Relaxed structures from a DFT study of these cases:
- a Ga vacancy near the interface of amorphous Al2O3 on amorphous InGaZnO4
- a Ga vacancy with added H near the interface of amorphous Al2O3 on amorphous InGaZnO4

They can include metastable forms and reference structures, such as a clean host or a free molecule. Learned potentials proposed many of the starting structures, and made any amorphous part.

A periodic cell (Al52Ga19In20O158Zn20, charge +3), relaxed in r2SCAN:
269
Lattice="11 0 0 0 11 0 0 0 25.6374" pbc="T T T"
O 7.58 9.464 0.233
Ga 8.29 3.738 0.277
O 0.283 9.902 0.263
In 2.579 3.93 0.488
Zn 6.944 0.224 0.72
Zn 3.55 0.51 0.675
O 5.702 7.163 0.68
Ga 5.683 5.27 1.1
O 8.955 5.305 1.107
In 3.56 7.483 1.104
In 9.41 9.076 1.074
O 5.852 3.211 1.194
In 10.94 6.134 1.168
O 1.38 7.7 1.16
O 3.831 5.359 1.339
O 3.068 2.183 1.635
O 9.085 2.73 1.643
Zn 0.002 2.879 1.647
O 3.327 9.78 1.591
O 0.376 0.96 1.752
Zn 1.45 9.613 1.884
O 0.888 4.479 2.206
O 5.798 0.272 2.373
O 8.75 10.613 2.46
Ga 5.764 2.104 2.597
O 9.602 7.523 2.566
O 6.359 5.532 2.908
Zn 8.411 5.805 2.963
Ga 10.332 0.289 3.094
O 4.241 7.666 3.13
Ga 2.798 2.007 3.425
Zn 8.793 2.855 3.536
O 0.346 9.711 3.525
In 4.241 9.862 3.486
O 0.998 6.727 3.786
O 7.109 2.068 3.879
O 4.546 2.672 3.905
Zn 4.924 4.675 3.985
Ga 1.279 4.872 3.99
Ga 10.662 7.981 4.029
O 2.857 0.331 4.112
In 7.317 10.884 4.148
O 9.274 4.541 4.269
Zn 2.822 7.118 4.325
In 5.976 7.296 4.338
O 1.604 2.993 4.378
O 10.047 1.456 4.493
O 5.969 9.354 4.48
O 3.145 5.184 4.572
Zn 1.567 10.225 5.05
O 7.852 6.877 5.084
O 2.901 8.837 5.167
Ga 5.626 2.362 5.528
O 8.699 10.008 5.486
Zn 0.042 2.912 5.64
O 6.085 4.192 5.588
O 10.553 8.089 5.845
O 0.761 4.858 5.909
O 6.445 0.802 5.961
In 8.207 4.958 5.983
O 4.968 6.822 6.17
In 2.705 3.961 6.342
In 9.668 0.524 6.476
O 4.05 2.254 6.609
In 8.544 8.225 6.682
O 0.71 10.72 6.717
Zn 0.189 6.475 6.75
O 9.6 2.628 7.017
In 3.781 8.287 6.99
Zn 2.64 0.883 7.234
O 1.378 2.458 7.166
Zn 5.54 5.39 7.401
O 9.315 6.239 7.432
O 3.966 10.341 7.515
O 1.645 7.622 7.637
In 6.173 10.767 7.722
O 7.312 4.418 7.821
Ga 0.685 9.235 7.849
O 6.895 8.761 7.908
O 3.892 4.484 7.964
O 8.308 0.384 8.113
In 7.978 2.504 8.533
Ga 4.333 2.729 8.558
O 9.964 9 8.569
O 5.974 1.839 8.669
In 0.11 3.034 8.746
Zn 8.401 5.479 9.053
O 3.972 8.194 9.129
O 3.203 1.257 9.194
O 5.829 6.112 9.289
O 1.71 9.79 9.314
Ga 3.648 10.116 9.506
O 10.755 1.179 9.644
Zn 2.226 7.418 9.568
O 9.32 3.778 9.657
In 6.147 8.137 9.823
O 5.546 10.335 9.836
In 9.227 10.849 9.924
O 1.563 3.837 9.99
Zn 1.485 0.566 10.078
Ga 9.924 7.87 10.089
O 0.453 6.903 10.288
O 8.306 6.985 10.265
O 4.51 3.474 10.361
Ga 4.651 5.365 10.483
Zn 6 1.216 10.557
O 7.967 1.434 10.604
O 3.015 6.212 10.821
Ga 2.859 2.979 11.074
O 9.716 9.338 11.263
O 3.264 9.811 11.434
In 1.127 5.287 11.513
O 2.088 1.449 11.664
In 9.183 2.723 11.7
O 6.012 8.495 11.942
Zn 7.597 6.249 12.009
O 5.615 5.783 12.057
O 5.194 1.123 12.261
O 10.871 3.715 12.291
Zn 5.023 10.17 12.317
O 8.204 4.488 12.403
O 2.9 4.242 12.479
O 10.163 1.04 12.805
Ga 2.122 9.386 12.76
Ga 0.963 1.308 13.062
Ga 9.757 8.938 13.063
O 0.62 8.335 13.201
Zn 4.493 4.812 13.323
O 8.352 7.694 13.277
O 0.66 5.662 13.552
Ga 5.987 1.917 13.664
Ga 6.688 8.42 13.705
O 7.84 2.145 13.762
O 3.541 8.661 13.878
O 1.668 10.773 13.884
O 5.93 3.749 13.972
Al 7.801 4.014 14.062
Al 0.102 4.07 14.095
O 6.325 10.178 14.082
O 1.097 2.602 14.288
Al 0.754 7.081 14.496
O 9.583 9.912 14.589
In 9.345 1.032 14.803
O 9.477 3.842 14.849
O 7.513 5.568 15
O 4.225 5.75 15.173
O 3.412 9.316 15.227
O 5.817 7.625 15.269
O 5.389 1.431 15.385
O 2.142 6.873 15.514
O 10.336 7.256 15.5
Al 3.857 7.533 15.45
Al 2.029 10.477 15.62
Al 6.258 10.907 15.682
O 3.157 3.461 15.796
Al 5.906 5.725 15.809
Al 8.778 6.47 15.926
O 0.749 4.348 15.981
Al 2.508 5.11 15.99
Al 1.488 2.587 16.051
Al 9.927 8.96 16.062
O 7.9 0.304 16.241
O 2.304 1.044 16.264
O 0.588 9.645 16.31
O 10.604 1.917 16.419
Al 4.669 2.777 16.377
O 8.315 8.185 16.369
Al 9.826 3.581 16.663
O 5.802 4.132 16.721
O 5.641 9.732 16.834
Al 6.657 8.218 16.962
O 8.117 2.842 17.235
O 8.991 5.186 17.164
O 4.016 7.659 17.319
O 6.674 6.386 17.393
Al 7.323 4.382 17.607
O 2.828 10.158 17.574
Al 7.952 1.179 17.781
O 2.537 5.283 17.77
O 4.358 1.972 17.902
Al 4.289 9.317 17.875
O 1.604 2.625 18.016
Al 1.068 9.601 18.038
Al 2.706 1.091 18.107
Al 2.795 6.891 18.377
O 10.384 3.541 18.467
O 10.248 9.117 18.489
O 6.543 0.554 18.65
Al 10.96 1.81 18.622
Al 1.225 4.333 18.621
O 1.438 7.973 18.55
O 9.401 0.828 18.73
O 6.841 8.509 18.739
O 0.978 0.225 18.778
O 0.181 5.769 18.908
Al 9.508 5.057 19.219
Al 7.262 6.786 19.171
O 7.533 4.765 19.328
Al 10.749 7.468 19.253
O 9.012 6.852 19.356
Al 5.175 1.539 19.452
O 4.609 9.347 19.645
Al 9.522 10.306 19.627
O 3.404 0.895 19.841
Al 6.444 9.983 19.805
O 3.514 6.735 19.967
O 1.933 4.253 20.327
O 0.51 1.919 20.413
O 6.002 6.4 20.372
O 6.026 2.824 20.452
O 8.052 10.209 20.523
Al 1.036 0.199 20.694
Al 6.194 4.633 20.801
Al 4.9 7.773 20.778
O 2.146 9.772 20.845
O 5.612 0.37 20.877
O 9.812 4.703 20.946
Al 3.827 10.516 20.944
O 0.18 7.482 20.989
O 10.522 10.328 21.037
Al 2.998 5.473 21.075
Al 1.341 3.002 21.468
O 6.248 8.804 21.47
O 4.419 4.583 21.663
Al 6.625 1.672 21.821
Al 0.084 5.769 21.835
Al 1.732 8.206 21.796
O 3.652 8.217 22.037
O 1.845 6.289 22.147
Al 7.64 9.635 22.149
O 8.294 2.336 22.244
O 7.221 4.854 22.312
Al 8.894 4.174 22.392
O 1.029 0.479 22.507
O 2.73 2.45 22.486
O 0.482 3.98 22.637
O 3.909 10.939 22.761
Al 4.174 3.362 22.928
Al 10.648 10.244 22.852
O 7.031 0.113 23.032
O 9.106 9.074 22.981
O 5.643 2.395 23.14
O 9.81 5.952 23.084
Al 2.494 0.849 23.305
O 0.806 8.867 23.28
O 5.049 6.431 23.645
Al 6.607 5.746 23.726
Al 4.162 7.902 23.674
Al 9.292 7.465 23.774
Al 5.383 10.824 23.761
Al 8.702 1.682 23.864
O 10.025 0.519 24.172
O 9.331 3.537 24.198
O 7.599 7.155 24.215
Al 0.118 3.915 24.333
O 5.375 9.117 24.272
O 4.073 3.46 24.694
O 2.831 8.019 24.788
O 2.152 0.517 24.96
Al 5.723 2.629 25.039
Al 1.054 8.393 25.032
O 6.697 4.591 25.109
O 7.531 1.949 25.203
O 0.999 5.135 25.227
O 10.277 7.656 25.242
Al 6.566 8.203 25.224
O 5.218 0.8 25.251
O 0.591 2.562 25.358
Al 0.45 0.727 25.508

A periodic cell (Al52Ga19In20O158Zn20, charge +4, net moment 1 μB), relaxed in r2SCAN:
269
Lattice="11 0 0 0 11 0 0 0 25.6374" pbc="T T T"
Ga 8.296 3.717 0.088
O 7.596 9.46 0.194
O 0.287 9.902 0.242
In 2.606 3.966 0.512
Zn 3.505 0.541 0.706
O 5.732 7.168 0.679
Zn 6.837 0.108 0.803
Ga 5.702 5.279 1.111
In 3.606 7.522 1.098
O 1.421 7.722 1.149
In 9.419 9.083 1.076
O 5.791 3.2 1.174
O 9.011 5.203 1.161
In 0.021 6.143 1.239
O 3.853 5.393 1.339
Zn 0.086 2.879 1.606
O 9.129 3.005 1.621
O 3.329 9.804 1.605
O 0.253 0.966 1.695
O 2.984 2.195 1.658
Zn 1.455 9.629 1.867
O 0.95 4.459 2.209
O 5.733 0.27 2.405
O 8.722 10.605 2.445
O 9.604 7.5 2.541
Ga 5.793 2.114 2.593
O 6.393 5.536 2.892
Zn 8.412 5.83 3.04
Ga 10.307 0.275 3.098
O 4.28 7.696 3.116
Ga 2.815 2.027 3.47
O 0.337 9.709 3.491
In 4.223 9.874 3.529
Zn 8.854 2.892 3.574
O 0.994 6.704 3.684
O 7.205 2.034 3.759
O 4.578 2.671 3.901
Zn 4.96 4.695 3.994
Ga 1.316 4.869 4.005
Ga 10.675 7.96 4.005
O 2.836 0.348 4.158
In 7.322 10.897 4.159
O 9.338 4.565 4.303
Zn 2.819 7.119 4.251
In 5.99 7.322 4.342
O 1.614 3.008 4.418
O 10.085 1.467 4.476
O 5.965 9.383 4.534
O 3.179 5.198 4.585
O 7.886 6.888 5.045
Zn 1.538 10.179 5.044
O 2.887 8.818 5.142
O 8.718 10.039 5.492
Ga 5.616 2.415 5.551
O 6.132 4.202 5.55
Zn 0.083 2.982 5.691
O 10.601 8.121 5.802
O 6.503 0.889 5.933
O 0.815 4.931 5.919
In 8.237 4.976 6.005
O 5.018 6.825 6.175
In 2.739 4.068 6.409
In 9.722 0.549 6.456
O 4.043 2.314 6.606
In 8.603 8.232 6.656
Zn 0.234 6.539 6.773
O 0.795 10.762 6.755
O 9.649 2.638 7.016
In 3.787 8.262 6.953
Zn 2.631 0.936 7.123
O 1.421 2.561 7.232
Zn 5.605 5.393 7.392
O 9.355 6.284 7.429
O 4.072 10.353 7.363
In 6.269 10.777 7.649
O 1.694 7.678 7.662
O 7.354 4.419 7.827
O 6.985 8.803 7.926
Ga 0.783 9.295 7.916
O 8.357 0.408 8.084
O 3.954 4.504 8.06
In 7.997 2.521 8.493
O 5.99 1.829 8.626
Ga 4.346 2.705 8.553
O 10.066 9.046 8.608
In 0.13 3.032 8.805
O 3.239 1.191 9.134
Zn 8.463 5.49 9.053
O 4.041 8.267 9.114
O 5.904 6.134 9.287
Ga 3.761 10.227 9.254
O 1.87 9.788 9.402
O 10.82 1.14 9.635
Zn 2.293 7.552 9.649
O 9.327 3.743 9.689
In 6.16 8.148 9.794
O 5.55 10.35 9.877
In 9.266 10.838 9.889
Zn 1.543 0.573 10.114
Ga 9.991 7.901 10.12
O 1.533 3.775 10.158
O 8.366 7.03 10.249
Ga 4.673 5.305 10.327
O 4.531 3.42 10.395
O 0.526 6.959 10.358
Zn 6.003 1.25 10.522
O 7.961 1.381 10.565
O 3.093 6.162 10.747
Ga 2.899 2.976 11.188
O 9.757 9.373 11.281
In 1.19 5.361 11.56
O 2.185 1.383 11.723
In 9.085 2.665 11.706
O 3.339 9.688 11.854
O 5.701 5.814 12.02
Zn 7.771 6.316 11.99
O 5.906 8.41 11.975
O 5.186 1.203 12.227
O 10.737 3.772 12.31
Zn 5.152 10.261 12.334
O 8.347 4.555 12.424
O 2.886 4.307 12.509
O 10.156 1.086 12.793
Ga 0.98 1.199 13.082
Ga 9.82 9.001 13.08
O 8.37 7.762 13.253
O 0.58 8.292 13.344
Ga 2.332 9.087 13.313
Zn 4.371 5.158 13.379
O 3.281 7.301 13.445
Ga 5.917 2.097 13.601
O 0.526 5.626 13.562
O 7.792 2.21 13.687
Ga 6.698 8.404 13.716
O 5.915 3.934 13.841
O 1.559 10.711 13.931
O 6.32 10.178 14.03
Al 7.8 4.077 14.051
O 1.061 2.582 14.244
Al 0.057 4.04 14.164
Al 0.637 7.006 14.56
O 9.55 9.959 14.602
In 9.309 1.083 14.786
O 9.432 3.777 14.89
O 7.526 5.604 15.021
O 3.223 9.248 15.038
O 5.785 7.627 15.225
O 5.37 1.5 15.305
O 4.201 5.731 15.328
Al 3.791 7.566 15.334
O 2.075 6.801 15.512
O 10.283 7.239 15.627
Al 6.214 10.956 15.608
Al 2.045 10.432 15.657
O 3.123 3.434 15.792
Al 5.9 5.727 15.82
Al 1.459 2.548 16.032
O 0.717 4.317 15.982
Al 2.51 5.078 16.014
Al 8.706 6.505 16.041
Al 9.899 8.991 16.061
O 7.841 0.355 16.201
O 2.299 1.026 16.264
O 0.55 9.657 16.349
O 10.592 1.903 16.443
Al 4.647 2.783 16.362
O 8.262 8.253 16.366
Al 9.806 3.561 16.697
O 5.817 4.114 16.707
O 5.59 9.78 16.774
Al 6.596 8.262 16.931
O 8.975 5.17 17.209
O 8.114 2.825 17.281
O 3.984 7.703 17.264
O 6.689 6.415 17.371
Al 7.315 4.351 17.624
O 2.786 10.177 17.643
Al 7.927 1.156 17.776
O 2.481 5.283 17.783
Al 4.26 9.347 17.845
O 4.351 1.958 17.873
O 1.584 2.606 18.019
Al 2.688 1.086 18.1
Al 1.038 9.602 18.056
Al 2.79 6.909 18.322
O 10.376 3.537 18.492
O 1.395 7.942 18.517
O 10.217 9.101 18.511
Al 10.938 1.792 18.619
Al 1.203 4.304 18.643
O 6.523 0.545 18.664
O 9.37 0.81 18.734
O 6.804 8.53 18.717
O 0.932 0.216 18.813
O 0.171 5.732 19.078
Al 7.247 6.81 19.152
Al 10.722 7.448 19.192
O 7.498 4.77 19.337
Al 9.471 5.024 19.277
Al 5.149 1.546 19.422
O 8.998 6.841 19.375
O 4.597 9.376 19.636
Al 9.506 10.297 19.636
O 3.408 0.922 19.837
Al 6.429 9.991 19.803
O 3.532 6.745 19.903
O 1.974 4.192 20.302
O 0.478 1.918 20.435
O 5.978 2.854 20.415
O 5.999 6.427 20.368
O 8.037 10.192 20.536
Al 1.004 0.203 20.707
Al 6.157 4.665 20.785
Al 4.878 7.787 20.753
O 5.613 0.391 20.903
O 2.152 9.802 20.852
Al 3.825 10.55 20.934
O 9.735 4.601 21.005
Al 2.995 5.467 20.976
O 0.188 7.559 20.972
O 10.517 10.279 21.044
Al 1.366 2.981 21.465
O 6.21 8.82 21.474
O 4.385 4.595 21.65
Al 6.542 1.732 21.756
Al 0.031 5.665 21.828
Al 1.768 8.281 21.821
O 1.753 6.351 21.939
O 3.634 8.181 22.032
Al 7.633 9.578 22.144
O 8.221 2.228 22.261
O 7.175 4.8 22.303
Al 8.784 4.003 22.388
O 1.005 0.465 22.524
O 2.742 2.411 22.471
O 0.59 4.033 22.631
O 3.898 10.915 22.766
Al 4.151 3.368 22.925
Al 10.638 10.216 22.859
O 9.104 9.053 22.967
O 7.08 0.058 23.123
O 5.607 2.365 23.134
O 9.907 6.071 23.067
Al 2.48 0.834 23.315
O 0.809 8.858 23.285
O 5.058 6.415 23.616
Al 6.61 5.739 23.712
Al 4.178 7.878 23.666
Al 8.416 1.262 23.786
Al 9.315 7.478 23.803
Al 5.358 10.802 23.779
O 9.943 0.424 24.142
O 9.32 3.728 24.126
O 7.615 7.137 24.205
Al 0.102 3.958 24.31
O 5.382 9.098 24.262
O 4.057 3.456 24.686
O 2.839 8.006 24.765
O 2.127 0.536 24.97
Al 1.063 8.384 25.042
Al 5.688 2.608 25.053
O 6.694 4.599 25.106
O 7.527 1.946 25.182
O 1.014 5.13 25.249
Al 6.581 8.184 25.209
O 5.203 0.78 25.264
O 0.488 2.546 25.288
O 10.275 7.648 25.29
Al 0.394 0.727 25.468

A periodic cell (Al52Ga19In20O158Zn20, net moment 1 μB), relaxed in r2SCAN:
269
Lattice="11 0 0 0 11 0 0 0 25.6374" pbc="T T T"
O 7.579 9.482 0.218
Ga 8.285 3.749 0.326
O 0.279 9.917 0.255
In 2.559 3.942 0.488
Zn 6.934 0.248 0.679
Zn 3.546 0.526 0.663
O 5.692 7.191 0.666
Ga 5.683 5.299 1.086
O 8.944 5.331 1.102
In 3.554 7.498 1.1
O 1.371 7.712 1.136
In 9.407 9.083 1.076
O 5.86 3.214 1.187
In 10.926 6.141 1.163
O 3.828 5.374 1.307
O 3.067 2.194 1.616
O 9.06 2.663 1.629
O 3.335 9.79 1.566
Zn 10.967 2.892 1.657
O 0.386 0.97 1.753
Zn 1.459 9.625 1.876
O 0.901 4.485 2.186
O 5.805 0.276 2.329
O 8.791 10.578 2.495
Ga 5.796 2.098 2.589
O 9.638 7.529 2.553
O 6.364 5.546 2.876
Zn 8.422 5.802 2.974
Ga 10.368 0.282 3.113
O 4.234 7.685 3.121
Ga 2.818 2.008 3.412
Zn 8.819 2.847 3.534
O 0.404 9.717 3.538
In 4.265 9.868 3.465
O 1.058 6.736 3.753
O 7.136 2.035 3.875
O 4.568 2.651 3.887
Zn 4.957 4.662 3.986
Ga 1.326 4.885 3.976
Ga 10.713 7.976 4.008
O 2.862 0.322 4.073
In 7.363 10.884 4.181
O 1.617 3.002 4.338
O 9.293 4.53 4.274
In 5.979 7.293 4.319
Zn 2.858 7.14 4.388
O 6.014 9.351 4.413
O 10.077 1.435 4.514
O 3.184 5.187 4.581
O 7.865 6.873 5.045
Zn 1.617 10.229 5.101
O 2.982 8.873 5.225
Ga 5.673 2.368 5.519
O 6.135 4.184 5.523
O 8.734 10.023 5.523
Zn 0.074 2.909 5.627
O 10.575 8.069 5.803
O 0.795 4.868 5.893
O 6.428 0.773 5.971
In 8.206 4.955 5.983
O 5.021 6.876 6.181
In 2.737 3.974 6.354
In 9.747 0.491 6.542
O 4.114 2.297 6.617
Zn 0.206 6.485 6.742
In 8.588 8.213 6.656
O 0.771 10.681 6.78
O 9.655 2.593 7.029
O 1.42 2.449 7.124
In 3.846 8.332 7.052
Zn 2.736 0.934 7.378
Zn 5.605 5.45 7.413
O 9.322 6.257 7.418
O 1.694 7.62 7.66
O 3.997 10.369 7.72
O 7.337 4.378 7.808
In 6.189 10.786 7.787
O 3.937 4.576 7.949
O 6.946 8.785 7.907
Ga 0.804 9.25 7.976
O 8.345 0.371 8.155
In 8.024 2.509 8.53
Ga 4.457 2.853 8.522
O 10.075 9.021 8.639
O 6.013 1.821 8.671
In 0.16 3.014 8.734
Zn 8.431 5.483 9.056
O 4.072 8.038 9.173
O 3.183 1.646 9.269
O 6.015 6.09 9.328
O 1.846 9.81 9.43
Zn 2.291 7.132 9.507
O 10.868 1.113 9.553
O 9.369 3.774 9.655
In 6.309 8.101 9.827
Ga 3.726 9.798 9.756
O 1.566 3.944 9.915
O 5.59 10.273 9.986
In 9.293 10.892 9.987
Zn 1.603 0.565 10.131
Ga 10.025 7.904 10.158
O 8.391 7.039 10.271
O 4.682 3.525 10.373
O 0.497 6.87 10.356
Ga 4.823 5.375 10.505
Zn 6.008 1.29 10.572
O 7.993 1.464 10.605
Ga 2.908 2.972 10.846
O 3.137 6.051 10.841
O 9.754 9.371 11.323
In 1.085 5.23 11.553
O 2.116 1.529 11.671
In 9.168 2.791 11.706
O 3.4 9.67 11.684
Zn 7.827 6.326 12.046
O 6.046 8.319 11.981
O 5.72 5.921 12.15
O 5.198 1.165 12.258
O 10.931 3.611 12.292
O 2.921 4.261 12.348
Zn 5.163 10.2 12.338
O 8.182 4.516 12.401
O 10.094 1.042 12.786
Ga 0.925 1.314 13.006
Ga 9.864 9.034 13.14
Ga 2.375 9.158 13.139
O 8.454 7.743 13.331
O 0.613 8.315 13.325
Zn 4.323 5.113 13.379
O 3.243 7.314 13.429
Ga 5.879 2.08 13.638
O 0.557 5.611 13.591
Ga 6.751 8.365 13.735
O 7.743 2.198 13.778
O 1.558 10.765 13.803
O 5.832 3.902 13.928
Al 7.744 4.052 14.04
O 6.338 10.14 14.026
Al 0.052 3.995 14.077
O 1.027 2.537 14.33
Al 0.66 7.027 14.541
O 9.57 9.954 14.685
In 9.299 1.079 14.788
O 9.435 3.791 14.854
O 7.5 5.588 15.014
O 3.217 9.285 14.962
O 5.771 7.608 15.213
O 5.324 1.453 15.335
O 4.165 5.734 15.314
Al 3.755 7.586 15.304
O 2.062 6.817 15.539
Al 2.005 10.467 15.512
O 10.305 7.25 15.625
Al 6.209 10.93 15.601
O 3.106 3.432 15.806
Al 5.865 5.701 15.803
O 0.7 4.304 16.044
Al 2.486 5.084 16.029
Al 8.727 6.494 15.978
Al 1.445 2.539 16.068
O 7.824 0.342 16.206
Al 9.917 8.979 16.166
O 2.279 1 16.271
O 0.607 9.648 16.315
Al 4.625 2.766 16.377
O 8.247 8.213 16.357
O 10.566 1.894 16.479
Al 9.822 3.581 16.667
O 5.786 4.099 16.719
O 5.585 9.751 16.755
Al 6.577 8.223 16.913
O 8.947 5.171 17.173
O 8.095 2.83 17.255
O 3.955 7.709 17.256
O 6.628 6.391 17.37
Al 7.296 4.355 17.607
O 2.825 10.206 17.714
Al 7.901 1.166 17.764
O 2.519 5.281 17.796
Al 4.27 9.336 17.848
O 4.332 1.964 17.907
O 1.58 2.607 18.027
Al 1.093 9.62 18.022
Al 2.68 1.073 18.114
Al 2.773 6.915 18.341
O 10.194 9.116 18.406
O 10.351 3.539 18.481
O 1.404 7.982 18.543
O 6.497 0.54 18.642
Al 10.91 1.802 18.592
Al 1.173 4.335 18.603
O 9.342 0.82 18.724
O 6.762 8.517 18.696
O 0.9 0.218 18.791
O 0.135 5.779 18.855
Al 7.219 6.799 19.136
Al 9.477 5.077 19.194
Al 10.719 7.466 19.23
O 7.489 4.771 19.32
O 8.963 6.87 19.314
Al 5.142 1.539 19.46
O 4.585 9.356 19.639
Al 9.503 10.296 19.597
Al 6.407 9.983 19.79
O 3.366 0.925 19.872
O 3.486 6.752 19.942
O 1.887 4.265 20.316
O 0.465 1.927 20.408
O 6.013 2.825 20.445
O 5.973 6.41 20.353
O 8.028 10.174 20.489
Al 0.994 0.211 20.683
Al 6.173 4.643 20.788
Al 4.868 7.78 20.76
O 2.102 9.78 20.834
O 5.59 0.374 20.873
O 9.785 4.737 20.923
Al 3.783 10.511 20.932
O 0.133 7.509 20.963
O 10.479 10.343 21.027
Al 2.96 5.487 21.052
Al 1.297 3.017 21.451
O 6.224 8.799 21.46
O 4.387 4.584 21.628
Al 6.612 1.68 21.819
Al 0.059 5.817 21.792
Al 1.683 8.196 21.764
O 3.624 8.238 22.017
O 1.826 6.291 22.141
Al 7.615 9.636 22.126
O 8.283 2.353 22.244
O 7.207 4.867 22.301
Al 8.897 4.212 22.383
O 1.001 0.484 22.498
O 2.691 2.474 22.484
O 0.422 3.974 22.625
O 3.876 10.952 22.747
Al 10.623 10.251 22.841
Al 4.146 3.381 22.913
O 6.996 0.113 23.001
O 9.078 9.089 22.975
O 5.62 2.418 23.121
O 9.792 5.969 23.069
Al 2.465 0.867 23.291
O 0.78 8.873 23.268
O 5.034 6.438 23.602
Al 4.143 7.902 23.65
Al 6.588 5.758 23.716
Al 5.356 10.83 23.735
Al 9.276 7.478 23.765
Al 8.716 1.736 23.87
O 10.011 0.539 24.17
O 9.313 3.559 24.207
O 7.582 7.17 24.201
Al 0.101 3.932 24.328
O 5.358 9.125 24.252
O 4.056 3.476 24.681
O 2.821 8.033 24.773
O 2.138 0.539 24.949
Al 5.714 2.651 25.023
Al 1.042 8.404 25.018
O 6.682 4.603 25.1
O 5.197 0.816 25.217
O 7.508 1.956 25.176
O 0.986 5.152 25.21
O 10.262 7.675 25.229
Al 6.553 8.224 25.212
O 0.573 2.579 25.356
Al 0.44 0.744 25.514
